Relaxed point defects in KRbNb2O6 (P4/mmm)

Each is one defect in a periodic cell, named by the atoms that it adds and removes. Nearby atoms may have rearranged, and its site needn't be the most stable one. Unless it was free, the lattice is the bulk crystal's, which may come from another functional.

One O vacancy (K8Nb16O47Rb8, charge +2), loosely relaxed in r2SCAN:
79
Lattice="7.5694 7.5694 0 -7.5694 7.5694 0 0 0 11.6719" pbc="T T T"
O 0.252 1.889 1.628
O -4.044 9.452 1.623
O -1.869 3.79 1.813
O -1.914 7.56 1.809
O 5.701 7.553 1.814
O -1.92 11.353 1.81
O 0.103 5.543 2.011
O 3.682 5.543 2.013
O -3.886 5.804 2.017
O 1.891 7.596 2.026
O 1.893 11.325 2.025
O 0.097 13.365 2.02
O 3.852 9.456 2.227
O -0.071 9.457 2.276
Nb -1.8 1.887 2.432
Nb -1.987 9.457 2.444
Nb -1.891 5.675 2.475
Nb -1.894 13.24 2.479
Nb -5.678 9.459 2.579
Nb 1.894 9.465 2.712
Nb 1.892 5.766 2.777
Nb 1.892 13.164 2.783
O 1.892 3.56 3.434
O -5.681 7.776 3.426
O -1.476 1.886 4.175
O -1.89 5.677 4.244
O -2.345 9.456 4.18
O -1.895 13.242 4.248
O 1.895 6.165 4.494
O 1.918 9.469 4.477
O 1.894 12.751 4.496
Rb -0.018 3.878 5.849
Rb 3.802 3.875 5.861
Rb -3.769 7.469 5.86
Rb -0.027 7.634 5.923
Rb 3.814 7.63 5.936
Rb -0.03 11.287 5.931
Rb 3.818 11.29 5.939
Rb -0.028 15.046 5.862
O 1.888 1.89 7.126
O 1.893 5.7 7.244
O 1.888 13.223 7.241
O -1.886 5.676 7.251
O -1.821 9.456 7.263
O 1.891 9.462 7.326
O 5.609 9.459 7.262
O -1.894 13.243 7.255
Nb -5.678 9.459 8.93
Nb -1.89 5.675 9.044
Nb 1.892 5.68 9.03
Nb -1.893 13.243 9.048
Nb 1.892 13.241 9.027
Nb -1.865 9.458 9.054
Nb 1.892 9.461 9.112
Nb 5.651 9.458 9.053
O -0.004 1.886 9.547
O -3.782 9.459 9.539
O 1.891 3.758 9.589
O -3.785 5.684 9.633
O 0.002 5.666 9.642
O 3.782 5.662 9.639
O -5.677 7.59 9.593
O 0.002 13.255 9.637
O -1.913 3.784 9.661
O 1.892 7.549 9.667
O -1.868 7.566 9.665
O 5.655 7.564 9.669
O -1.871 11.353 9.666
O 1.894 11.373 9.67
O 0.013 9.461 9.757
O 3.773 9.461 9.751
K 0.016 3.804 11.482
K 3.766 3.802 11.483
K -3.798 7.542 11.48
K 0.017 15.111 11.484
K 0.056 7.537 11.637
K 3.73 7.538 11.637
K 0.055 11.384 11.636
K 3.731 11.384 11.636

One O vacancy (K8Nb16O47Rb8, charge +1, atomic moments summing to 0.9 μB), loosely relaxed in r2SCAN:
79
Lattice="7.5694 7.5694 0 -7.5694 7.5694 0 0 0 11.6719" pbc="T T T"
K 3.727 7.542 -0.001
K 0.057 11.377 -0.001
K 3.728 11.378 -0.001
O 0.262 1.891 1.621
O -4.055 9.454 1.617
O -1.872 3.788 1.802
O -1.911 7.564 1.795
O 5.697 7.558 1.802
O -1.916 11.353 1.798
O 0.108 5.53 1.998
O 3.675 5.529 2
O -3.893 5.82 2.004
O 1.891 7.582 2.035
O 1.892 11.338 2.034
O 0.104 13.381 2.005
O -0.054 9.46 2.23
O 3.837 9.458 2.188
Nb -1.81 1.888 2.434
Nb -1.979 9.458 2.438
Nb -1.893 5.675 2.468
Nb -1.895 13.241 2.472
Nb -5.679 9.457 2.587
Nb 1.897 9.462 2.705
Nb 1.891 5.764 2.776
Nb 1.891 13.159 2.78
O 1.889 3.545 3.465
O -5.682 7.794 3.459
O -1.517 1.884 4.192
O -1.889 5.677 4.247
O -2.298 9.46 4.191
O 5.673 5.672 4.252
O 1.893 6.146 4.509
O 1.913 9.463 4.483
O 1.893 12.767 4.511
Rb -0.017 3.892 5.809
Rb 3.799 3.89 5.816
Rb -3.77 7.457 5.812
Rb -0.02 15.028 5.815
Rb -0.045 7.642 5.876
Rb 3.832 7.64 5.884
Rb -0.047 11.278 5.882
Rb 3.836 11.278 5.883
O 1.889 1.889 7.139
O -1.888 5.676 7.257
O 1.892 5.715 7.257
O 5.677 5.675 7.26
O -1.832 9.456 7.269
O 1.891 9.46 7.331
O 5.623 9.46 7.268
O 1.89 13.207 7.258
Nb -5.678 9.459 8.942
Nb -1.891 5.675 9.048
Nb 1.892 5.688 9.04
Nb 1.892 13.232 9.04
Nb -1.87 9.459 9.059
Nb 1.893 9.46 9.116
Nb 5.658 9.459 9.058
Nb -1.892 13.244 9.051
O 0.004 1.888 9.563
O 1.892 3.768 9.586
O -3.784 5.672 9.642
O 0.001 5.677 9.648
O 3.784 5.675 9.646
O -5.677 7.58 9.589
O -3.788 9.459 9.557
O 0.001 13.242 9.647
O -1.903 3.784 9.664
O -1.879 7.565 9.666
O 1.893 7.558 9.694
O 5.666 7.565 9.667
O 0.005 9.46 9.745
O 3.782 9.46 9.74
O -1.882 11.353 9.667
O 1.894 11.362 9.695
K 0.018 3.811 11.505
K 3.765 3.81 11.506
K -3.802 7.535 11.504
K 0.019 15.104 11.509
K 0.059 7.542 11.67

One Rb vacancy (K8Nb16O48Rb7, charge -1), loosely relaxed in r2SCAN:
79
Lattice="7.5694 7.5694 0 -7.5694 7.5694 0 0 0 11.6719" pbc="T T T"
O -1.887 3.782 1.924
O 1.896 3.788 1.924
O -3.778 5.669 1.918
O 3.783 5.679 1.929
O 1.889 7.568 1.948
O -3.78 9.465 1.922
O 3.784 9.456 1.931
O 1.897 11.346 1.918
O -1.891 11.353 1.922
O 0.007 1.892 1.984
O -0.001 5.676 1.955
O -5.662 7.566 1.995
O -1.893 7.568 1.963
O 5.681 7.567 1.977
O -0.002 9.46 1.953
O 0.006 13.24 1.988
Nb -1.901 1.899 2.559
Nb -5.662 5.661 2.56
Nb -1.896 5.67 2.555
Nb 1.895 5.675 2.553
Nb -5.664 9.473 2.562
Nb -1.897 9.465 2.554
Nb 1.894 9.463 2.552
Nb -1.901 13.234 2.559
O 1.971 1.975 4.341
O 5.597 5.596 4.338
O -1.906 5.66 4.342
O 1.9 5.67 4.341
O -1.905 9.477 4.342
O 1.897 9.47 4.339
O 5.602 9.534 4.338
O 1.98 13.154 4.339
Rb -0.001 3.554 5.834
Rb 3.784 3.786 5.831
Rb -4.011 7.566 5.831
Rb -0.006 7.564 5.832
Rb 4.006 7.566 5.831
Rb 3.784 11.346 5.833
Rb 0 11.573 5.831
O -5.596 5.595 7.323
O 5.595 5.596 7.325
O -1.91 5.657 7.322
O 1.901 5.674 7.321
O -5.588 9.546 7.325
O -1.901 9.471 7.322
O 1.903 9.472 7.323
O 5.598 9.537 7.324
Nb -1.899 1.898 9.103
Nb -5.665 5.665 9.103
Nb -1.899 5.668 9.109
Nb 1.893 5.677 9.109
Nb -5.66 9.475 9.104
Nb -1.893 9.462 9.11
Nb 1.897 9.465 9.111
Nb -1.904 13.233 9.104
O 0.006 1.896 9.676
O -1.89 3.783 9.74
O 1.897 3.79 9.737
O -3.779 5.672 9.744
O -0.001 5.676 9.705
O 3.783 5.68 9.737
O -5.665 7.569 9.675
O -1.891 7.567 9.704
O 1.889 7.569 9.715
O 5.681 7.568 9.684
O -3.778 9.465 9.745
O 0 9.462 9.708
O 3.784 9.457 9.736
O 1.897 11.348 9.742
O -1.891 11.352 9.74
O 0.005 13.241 9.673
K 0.004 3.776 11.667
K 3.786 3.788 11.668
K -7.56 7.566 11.667
K -3.788 7.568 11.669
K -0.004 7.568 11.668
K 3.794 7.568 11.668
K 3.789 11.347 11.668
K 0.001 11.361 11.667

One Nb vacancy (K8Nb15O48Rb8, charge -4, atomic moments summing to 0.8 μB), loosely relaxed in r2SCAN:
79
Lattice="7.5694 7.5694 0 -7.5694 7.5694 0 0 0 11.6719" pbc="T T T"
K -3.741 3.827 0.052
K 0.028 3.76 0.126
K 3.768 3.774 0.119
K -0.047 7.523 0.053
K 3.827 7.528 0.052
K -7.547 7.59 0.124
K -3.798 7.575 0.118
K -0.049 11.399 0.052
O -0.202 1.889 1.803
O 1.9 3.992 1.803
O -5.671 7.355 1.792
O 1.888 7.574 1.821
O -3.563 9.459 1.765
O -0.001 9.462 1.82
O 3.781 9.463 1.828
O 1.888 11.35 1.818
O -1.932 3.824 2.016
O -3.742 5.624 2.034
O -0.041 5.717 2.023
O 3.827 5.728 2.027
O -1.848 7.521 2.038
O 5.633 7.529 2.02
O -1.851 11.402 2.034
O -0.045 13.205 2.026
Nb 1.892 9.462 2.418
Nb -1.846 1.892 2.545
Nb 1.892 5.635 2.547
Nb -5.68 5.715 2.545
Nb -1.933 9.462 2.539
Nb -1.891 5.671 2.651
Nb 5.675 5.682 2.652
O 1.888 9.464 4.244
O -1.837 1.893 4.391
O 1.892 5.627 4.393
O -5.682 5.729 4.391
O -1.958 9.464 4.385
O -1.889 5.666 4.47
O 5.676 5.683 4.471
O 1.891 1.893 4.851
Rb 3.759 3.763 5.647
Rb -3.81 7.592 5.639
Rb 0.024 0.025 5.652
Rb -3.778 3.793 5.694
Rb 0.025 3.76 5.652
Rb -0.014 7.561 5.69
Rb 3.792 7.562 5.7
Rb -0.013 11.363 5.695
O -1.89 5.674 7.34
O 1.888 5.716 7.343
O 5.678 5.68 7.339
O -5.673 9.459 7.344
O -1.851 9.457 7.344
O 1.891 9.46 7.343
O 5.641 9.464 7.344
O 1.896 13.205 7.344
Nb -1.892 1.892 9.13
Nb -1.891 5.674 9.123
Nb 1.892 5.678 9.129
Nb 5.678 5.678 9.123
Nb -5.674 9.46 9.122
Nb -1.89 9.46 9.129
Nb 1.892 9.461 9.138
Nb 1.893 13.243 9.129
O -0.003 1.89 9.702
O -1.89 3.784 9.724
O 1.896 3.79 9.701
O -3.782 5.672 9.718
O -0.001 5.675 9.723
O 3.786 5.679 9.719
O -5.674 7.561 9.704
O -1.89 7.565 9.718
O 1.891 7.572 9.74
O 5.679 7.569 9.723
O -3.777 9.46 9.705
O 0.003 9.461 9.742
O 3.782 9.462 9.738
O -1.893 11.356 9.716
O 1.892 11.35 9.741
O -0.001 13.247 9.72

One interstitial O atom (K8Nb16O49Rb8, charge -1, atomic moments summing to 0.8 μB), loosely relaxed in r2SCAN:
81
Lattice="7.5694 7.5694 0 -7.5694 7.5694 0 0 0 11.6719" pbc="T T T"
O 1.895 3.815 1.911
O -5.68 7.538 1.911
O 1.893 7.552 1.949
O 0.028 9.461 1.88
O 3.757 9.463 1.88
O 1.893 11.372 1.95
O -1.938 3.79 1.993
O -3.778 5.703 1.984
O -0.006 5.653 1.983
O 3.794 5.652 1.978
O -1.846 7.563 1.993
O 5.633 7.565 2
O -1.848 11.356 1.996
O -0.009 13.27 1.981
O -0.08 1.895 2.057
O -3.705 9.459 2.06
Nb 1.892 1.891 2.408
Nb 1.893 9.461 2.525
Nb -5.678 5.686 2.566
Nb -1.892 5.676 2.594
Nb 1.894 5.667 2.565
Nb -1.845 9.458 2.594
Nb 5.631 9.463 2.594
Nb -1.893 13.244 2.594
O 1.888 1.893 4.217
O 1.892 9.461 4.321
O -5.685 5.697 4.361
O -1.891 5.675 4.387
O 1.902 5.654 4.36
O -1.792 9.45 4.389
O 5.58 9.471 4.388
O -1.894 13.242 4.387
Rb 0.017 0.051 5.83
Rb 0.024 3.738 5.832
Rb 0.022 7.546 5.83
Rb -3.809 7.614 5.832
Rb 3.77 7.554 5.829
Rb -3.801 11.3 5.832
Rb 0.015 11.367 5.83
Rb 3.763 11.374 5.831
O -5.685 5.697 7.3
O -1.896 5.678 7.274
O 1.899 5.656 7.299
O 5.676 5.677 7.274
O -1.793 9.453 7.273
O 1.894 9.46 7.338
O 5.578 9.468 7.271
O -5.674 9.46 7.445
Nb -5.68 5.686 9.096
Nb -1.894 5.676 9.067
Nb 1.892 5.667 9.095
Nb 5.676 5.676 9.066
Nb -1.845 9.459 9.067
Nb 1.893 9.461 9.135
Nb 5.631 9.462 9.066
Nb -5.676 9.461 9.255
O -0.079 1.893 9.601
O -3.704 9.461 9.604
O -1.937 3.789 9.665
O 1.893 3.815 9.749
O -3.778 5.701 9.679
O -0.007 5.653 9.678
O 3.793 5.651 9.679
O -1.847 7.564 9.666
O 1.893 7.551 9.71
O 5.632 7.565 9.664
O -1.846 11.358 9.663
O 1.892 11.371 9.71
O -0.009 13.272 9.68
O -5.677 7.538 9.75
O 0.029 9.46 9.78
O 3.757 9.463 9.779
O 1.893 1.892 11.667
K -0.045 3.743 11.666
K -3.78 3.827 11.666
K -0.003 7.527 11.666
K 3.791 7.529 11.666
K -3.74 7.61 11.667
K 7.522 7.611 11.666
K -3.737 11.312 11.666
K -0.005 11.394 11.666

One interstitial Nb atom (K8Nb17O48Rb8, charge +5), loosely relaxed in r2SCAN:
81
Lattice="7.5694 7.5694 0 -7.5694 7.5694 0 0 0 11.6719" pbc="T T T"
O 0.033 1.725 1.877
O -5.846 7.567 1.882
O 5.909 7.565 1.876
O 0.037 13.408 1.878
O -3.758 5.709 2.035
O 0.005 5.678 2.04
O -1.892 7.57 2.024
O 1.908 7.567 1.997
O -3.76 9.429 2.028
O 0.007 9.457 2.047
O -1.84 3.793 2.085
O 1.879 3.816 2.105
O 3.792 5.732 2.137
O 3.794 9.399 2.133
O -1.838 11.343 2.068
O 1.883 11.318 2.108
Nb -1.955 1.977 2.493
Nb -5.568 5.574 2.483
Nb -5.569 9.56 2.48
Nb -1.955 13.158 2.491
Nb -1.828 5.743 2.672
Nb 1.829 5.756 2.691
Nb -1.83 9.399 2.669
Nb 1.832 9.377 2.693
Nb -7.53 7.566 3.184
O -1.323 1.361 4.136
O -6.164 6.201 4.134
O -6.164 8.937 4.132
O -1.324 13.767 4.136
O -1.876 5.722 4.433
O -1.89 9.429 4.43
O 1.826 5.758 4.452
O 1.831 9.373 4.454
Rb 0.005 3.84 6.037
Rb 3.788 3.789 6.009
Rb -3.731 7.569 6.043
Rb 3.732 7.568 6.047
Rb 0.005 11.297 6.033
Rb 3.788 11.348 6.008
Rb -0.009 7.568 6.091
Rb -7.562 7.567 6.649
O -1.994 2.001 7.242
O 2.004 2.011 7.236
O -1.994 13.136 7.241
O 2.005 13.126 7.236
O -1.9 5.652 7.331
O 1.911 5.663 7.334
O -1.899 9.483 7.33
O 1.913 9.474 7.334
Nb -1.925 1.933 9.037
Nb -5.627 5.63 9.031
Nb -5.628 9.506 9.031
Nb -1.925 13.202 9.036
Nb -1.883 5.676 9.12
Nb 1.896 5.68 9.123
Nb -1.883 9.46 9.119
Nb 1.897 9.456 9.122
O 0.01 1.904 9.514
O -5.654 7.568 9.497
O 5.681 7.568 9.514
O 0.01 13.231 9.512
O -1.887 3.782 9.748
O 1.907 3.786 9.745
O -3.777 5.666 9.738
O 0.007 5.675 9.723
O 3.795 5.673 9.74
O -1.89 7.568 9.712
O 1.906 7.568 9.73
O -3.777 9.47 9.736
O 0.007 9.462 9.721
O 3.795 9.462 9.741
O -1.887 11.354 9.746
O 1.908 11.35 9.745
K -7.547 7.566 11.312
K -3.773 3.775 11.59
K 0.012 3.783 11.566
K -3.783 7.568 11.554
K 0.003 7.569 11.613
K 3.808 7.567 11.567
K -3.773 11.361 11.589
K 0.014 11.352 11.565

One interstitial Nb atom (K8Nb17O48Rb8, charge +4, atomic moments summing to 0.9 μB), loosely relaxed in r2SCAN:
81
Lattice="7.5694 7.5694 0 -7.5694 7.5694 0 0 0 11.6719" pbc="T T T"
O 0.03 1.746 1.891
O -5.797 7.567 1.901
O 5.86 7.564 1.892
O 0.035 13.386 1.894
O -3.746 5.697 2.01
O 0.002 5.678 2.018
O -1.885 7.57 2.022
O 1.896 7.566 1.982
O -3.748 9.441 2.008
O 0.005 9.458 2.025
O -1.844 11.339 2.041
O -1.846 3.797 2.056
O 1.881 3.822 2.079
O 3.777 5.722 2.114
O 3.779 9.408 2.103
O 1.887 11.313 2.083
Nb -1.952 1.966 2.492
Nb -5.573 5.584 2.485
Nb -5.575 9.55 2.482
Nb -1.952 13.167 2.493
Nb -1.836 5.73 2.655
Nb 1.833 5.746 2.674
Nb -1.837 9.411 2.654
Nb 1.837 9.387 2.675
Nb -7.531 7.566 3.191
O -1.391 1.425 4.162
O -6.099 6.137 4.161
O -6.101 9 4.159
O -1.387 13.704 4.163
O -1.882 5.702 4.423
O 1.826 5.75 4.442
O -1.891 9.445 4.422
O 1.835 9.38 4.443
Rb 0.006 3.825 5.992
Rb 3.79 3.79 5.982
Rb -3.743 7.569 5.996
Rb 3.746 7.568 6.002
Rb 0.006 11.312 5.99
Rb 3.79 11.346 5.981
Rb -0.01 7.569 6.056
Rb -7.559 7.568 6.575
O -1.991 1.998 7.256
O 2.006 2.012 7.254
O -1.902 5.651 7.333
O 1.913 5.661 7.337
O -1.901 9.485 7.333
O 1.915 9.476 7.337
O -1.991 13.139 7.256
O 2.008 13.127 7.253
Nb -5.628 5.633 9.048
Nb -5.629 9.503 9.048
Nb -1.92 1.928 9.051
Nb -1.884 5.674 9.123
Nb 1.898 5.679 9.126
Nb -1.884 9.462 9.122
Nb 1.899 9.458 9.126
Nb -1.92 13.207 9.05
O 0.012 1.901 9.537
O -5.654 7.568 9.519
O 5.685 7.568 9.539
O 0.013 13.234 9.535
O -3.775 5.666 9.747
O 0.007 5.675 9.723
O 3.795 5.675 9.744
O -1.89 7.569 9.711
O 1.904 7.568 9.73
O -3.776 9.471 9.745
O 0.007 9.462 9.722
O 3.795 9.46 9.746
O -1.886 3.781 9.751
O 1.907 3.787 9.753
O 1.909 11.349 9.752
O -1.885 11.355 9.752
K -7.545 7.566 11.374
K 0.013 3.782 11.592
K 3.797 3.797 11.615
K -3.779 7.569 11.583
K 0 7.569 11.628
K 3.804 7.566 11.594
K 3.798 11.339 11.616
K 0.016 11.353 11.593

O in place of one Rb atom (K8Nb16O49Rb7, charge +1), loosely relaxed in r2SCAN:
80
Lattice="7.5694 7.5694 0 -7.5694 7.5694 0 0 0 11.6719" pbc="T T T"
K -3.741 3.811 0.001
K -0.016 3.816 0.001
K 3.845 3.882 0.001
K 3.826 7.505 0.001
K -3.74 7.576 0.001
K -0.034 7.56 0.001
K -0.045 11.432 0
K -0.005 15.112 0
O -0.009 1.889 1.946
O 1.914 3.819 1.908
O -5.656 7.562 1.948
O 1.899 7.563 1.918
O 3.8 9.443 1.893
O -3.757 9.514 1.898
O -0.017 9.505 1.917
O 1.893 11.376 1.884
O -1.886 3.8 1.989
O -3.749 5.686 1.952
O 0 5.692 1.995
O 5.692 7.515 2.045
O -1.883 7.592 2.032
O 3.855 5.701 2.125
O -1.879 11.46 2.073
O -0.03 13.268 2.112
Nb 1.9 1.904 2.514
Nb 1.891 9.469 2.492
Nb -1.904 1.93 2.563
Nb -5.612 5.668 2.567
Nb -1.875 5.694 2.61
Nb 1.888 5.681 2.579
Nb -1.9 9.484 2.57
Nb 5.716 5.72 2.714
O 1.944 1.948 4.289
O -5.551 5.575 4.34
O 1.893 9.474 4.28
O 5.589 9.522 4.338
O -1.889 5.676 4.391
O 1.863 5.683 4.364
O -1.911 9.491 4.355
O -1.972 13.143 4.708
Rb -0.012 3.553 5.836
Rb 3.632 3.662 5.833
Rb -3.721 3.822 5.836
O 6.196 6.267 5.83
Rb -0.08 7.524 5.835
Rb -4.006 7.57 5.837
Rb 3.651 7.742 5.839
Rb 0.179 11.263 5.829
O -1.968 13.153 6.953
O -5.555 5.578 7.331
O -1.89 5.678 7.283
O 1.862 5.685 7.308
O -1.907 9.491 7.316
O 5.586 9.53 7.338
O 1.959 1.959 7.385
O 1.897 9.47 7.392
Nb 5.717 5.722 8.95
Nb -1.903 1.933 9.112
Nb -5.612 5.668 9.104
Nb -1.875 5.696 9.065
Nb 1.888 5.682 9.093
Nb -1.898 9.485 9.101
Nb 1.904 1.907 9.16
Nb 1.892 9.468 9.18
O 3.858 5.702 9.542
O 5.694 7.516 9.624
O -1.883 7.593 9.643
O -1.879 11.462 9.594
O -0.031 13.269 9.56
O -0.007 1.89 9.724
O -1.885 3.802 9.688
O -3.75 5.687 9.721
O 0.001 5.693 9.678
O -5.655 7.564 9.722
O 1.916 3.822 9.766
O 1.901 7.563 9.756
O 3.801 9.443 9.783
O -3.754 9.516 9.776
O -0.016 9.505 9.755
O 1.893 11.376 9.787

O in place of one Rb atom (K8Nb16O49Rb7, charge -1), loosely relaxed in r2SCAN:
80
Lattice="7.5694 7.5694 0 -7.5694 7.5694 0 0 0 11.6719" pbc="T T T"
K 3.716 3.721 0.011
K -3.782 3.795 0.006
K 0.025 3.786 0.015
K -3.787 7.597 0.013
K 0.022 7.595 0.02
O 5.698 7.635 1.735
O 0.061 13.273 1.735
O 3.792 5.706 1.819
O -1.869 11.368 1.813
O -1.882 3.809 1.938
O -3.765 5.692 1.938
O 3.78 9.483 1.947
O 1.907 11.355 1.948
O 0.023 1.921 2.016
O 1.907 3.803 1.97
O 0.023 5.694 1.995
O -5.652 7.597 2.013
O -1.879 7.597 1.994
O 1.898 7.591 1.99
O -3.77 9.48 1.966
O 0.018 9.473 1.985
Nb 5.731 5.736 2.269
Nb -1.894 1.921 2.527
Nb -5.653 5.681 2.527
Nb 1.916 1.92 2.6
Nb -1.869 5.705 2.575
Nb 1.94 5.695 2.56
Nb -1.879 9.515 2.556
Nb 1.906 9.48 2.593
O 5.788 5.786 4.051
O 1.998 5.692 4.345
O 5.592 9.494 4.306
O -1.879 9.575 4.34
O 1.923 13.168 4.305
O 1.976 1.978 4.378
O -1.883 5.69 4.363
O 1.918 9.493 4.379
O 5.733 5.734 5.442
Rb -0.011 3.513 5.834
Rb -3.758 3.82 5.826
Rb -4.067 7.562 5.832
Rb 3.776 3.78 5.902
Rb -0.021 7.552 5.86
Rb 3.873 7.667 5.941
Rb 0.09 11.441 5.942
O -1.979 1.992 7.343
O 1.97 1.975 7.294
O -5.594 5.601 7.339
O 1.913 9.49 7.305
O -1.89 5.68 7.367
O 1.919 5.683 7.365
O -1.888 9.498 7.363
O 5.476 5.49 7.578
Nb -1.898 1.911 9.122
Nb 1.907 1.911 9.072
Nb -5.668 5.677 9.119
Nb 1.906 9.48 9.093
Nb -1.891 5.683 9.155
Nb 1.897 5.684 9.153
Nb -1.889 9.473 9.151
Nb 5.639 5.649 9.31
O 0.012 1.918 9.653
O 1.89 3.783 9.722
O -5.656 7.586 9.655
O 1.892 7.595 9.693
O -3.789 9.461 9.721
O 0.02 9.467 9.697
O 3.781 9.491 9.728
O 1.913 11.358 9.727
O -1.88 3.798 9.782
O -3.778 5.693 9.77
O 0.01 5.694 9.765
O -1.878 7.582 9.763
O 5.668 7.6 9.759
O 0.022 13.246 9.754
O 3.738 5.683 9.917
O -1.893 11.314 9.911
K 0.095 0.101 11.618
K 3.716 7.663 11.656
K 0.087 11.294 11.654

O in place of one K atom (K7Nb16O49Rb8, charge -1), loosely relaxed in r2SCAN:
80
Lattice="7.5694 7.5694 0 -7.5694 7.5694 0 0 0 11.6719" pbc="T T T"
K 3.718 3.768 0.025
K -3.949 7.559 0.028
K 0.061 7.62 0.037
K 0.019 3.709 0.065
K -3.749 3.819 0.056
K 3.894 7.55 0.065
O -1.892 7.593 1.914
O 0.014 9.499 1.918
O -1.9 11.353 1.888
O 1.887 11.39 1.944
O -1.878 3.819 2.01
O 1.869 3.788 2.019
O -3.79 5.703 2.043
O 0.014 5.714 1.953
O 3.771 5.653 1.988
O 1.919 7.597 2.009
O -3.802 9.47 1.992
O 3.788 9.515 1.999
O -0.022 13.263 2.042
O -0.019 1.898 2.104
O -5.683 7.578 2.092
O 5.609 7.574 2.249
Nb -1.886 9.483 2.527
Nb 1.875 1.89 2.631
Nb -1.884 5.71 2.571
Nb 1.893 5.692 2.588
Nb 1.892 9.501 2.569
Nb -1.892 13.223 2.612
Nb 1.858 13.263 2.617
Nb -1.891 1.908 2.655
O -1.853 9.488 4.323
O -1.905 1.969 4.449
O -1.842 5.746 4.368
O 1.879 5.701 4.385
O -5.67 9.466 4.425
O 1.857 9.516 4.365
O -1.896 13.094 4.4
O 1.834 13.22 4.41
Rb -3.745 3.779 5.734
Rb 3.717 3.722 5.789
Rb 0.012 3.852 5.842
Rb 3.759 7.548 5.828
Rb -3.727 7.59 5.771
Rb 0.016 7.62 5.848
Rb 7.526 7.541 5.922
Rb -0.007 11.387 5.967
O -5.219 5.636 7.213
O 1.786 1.872 7.309
O -1.869 2.105 7.331
O 5.255 5.521 7.273
O -1.92 9.41 7.349
O 1.84 5.727 7.353
O -1.815 5.782 7.396
O 2.014 9.486 7.357
O 0.028 12.891 8.793
Nb -5.606 5.627 8.957
Nb -1.932 13.053 9.037
Nb 1.831 1.839 9.097
Nb -1.852 2.025 9.118
Nb 1.893 5.681 9.145
Nb -1.905 9.415 9.144
Nb 1.956 9.476 9.149
Nb -1.864 5.746 9.188
O 5.824 7.522 9.237
O -5.804 7.453 9.557
O 0.029 9.503 9.614
O 1.86 3.753 9.651
O -3.85 9.369 9.667
O -0.025 1.872 9.78
O -1.85 3.848 9.777
O -3.735 5.711 9.762
O 0.025 5.713 9.835
O 3.755 5.659 9.757
O 1.928 7.6 9.751
O 3.887 9.414 9.796
O -1.957 11.256 9.844
O 1.995 11.352 9.786
O -1.863 7.608 9.886
O 6.157 6.893 10.555
K 0.015 11.546 11.641

O in place of one K atom (K7Nb16O49Rb8, charge -3), loosely relaxed in r2SCAN:
80
Lattice="7.5694 7.5694 0 -7.5694 7.5694 0 0 0 11.6719" pbc="T T T"
K 0.058 3.623 0.014
K -3.975 7.593 0.032
K 3.717 11.293 0.01
O 5.773 7.789 1.798
O 0.27 13.406 1.755
O -1.887 3.791 1.863
O 1.936 3.858 1.915
O -3.813 5.641 1.885
O -0.01 5.69 1.933
O -1.964 7.562 1.896
O 1.879 7.586 1.866
O -3.789 9.499 1.889
O 3.797 5.774 2.035
O -0.023 9.387 1.961
O -1.808 11.332 1.984
O 1.857 11.291 1.987
Nb -1.734 13.388 2.049
O 3.776 9.473 2.088
O 0.111 1.974 2.278
Nb -1.88 5.702 2.491
Nb 1.949 5.718 2.543
Nb -1.902 9.508 2.537
Nb -1.865 1.948 2.598
Nb 1.87 9.44 2.587
Nb 1.983 2.013 2.749
Nb -5.635 5.643 2.656
O -5.495 7.623 2.79
O -1.641 13.407 3.909
O -1.9 5.688 4.296
O 1.893 5.757 4.347
O -1.925 9.476 4.342
O 1.823 9.385 4.386
O 5.637 9.481 4.402
O 1.856 12.897 4.432
O 2.106 2.359 4.504
Rb -3.823 7.602 5.715
Rb 3.845 7.529 5.814
Rb -0.02 7.562 5.821
Rb 3.783 11.33 5.848
Rb -0.055 15.043 5.758
Rb 0.001 3.817 5.852
Rb 3.912 3.95 5.95
Rb -0.091 11.371 5.869
O -5.658 9.42 7.228
O 1.871 9.458 7.245
O -1.95 1.979 7.259
O -5.552 5.719 7.255
O 1.835 5.688 7.291
O -1.92 9.376 7.29
O -1.886 5.682 7.406
O 5.579 5.686 7.601
Nb -5.69 9.438 9.025
Nb 1.874 9.465 9.045
Nb -1.91 1.928 9.061
Nb -5.644 5.696 9.055
Nb 1.863 5.672 9.098
Nb -1.918 9.433 9.096
Nb -1.897 5.674 9.21
O -0.005 1.94 9.531
Nb 5.687 5.716 9.46
O 0.076 13.203 9.534
O 1.888 3.756 9.627
O -5.692 7.571 9.631
O 1.833 7.587 9.644
O 5.655 7.681 9.631
O 1.913 11.35 9.628
O 3.659 5.703 9.738
O -3.813 9.41 9.68
O -0.008 9.456 9.664
O 3.746 9.479 9.656
O -1.931 11.258 9.656
O -1.919 3.786 9.814
O -0.009 5.641 9.83
O -3.785 5.677 9.813
O -1.903 7.554 9.823
K 3.842 7.613 11.642
K 0.029 11.412 11.616
O -1.872 13.25 11.62
K 3.816 3.83 11.658
K 0.007 7.593 11.664
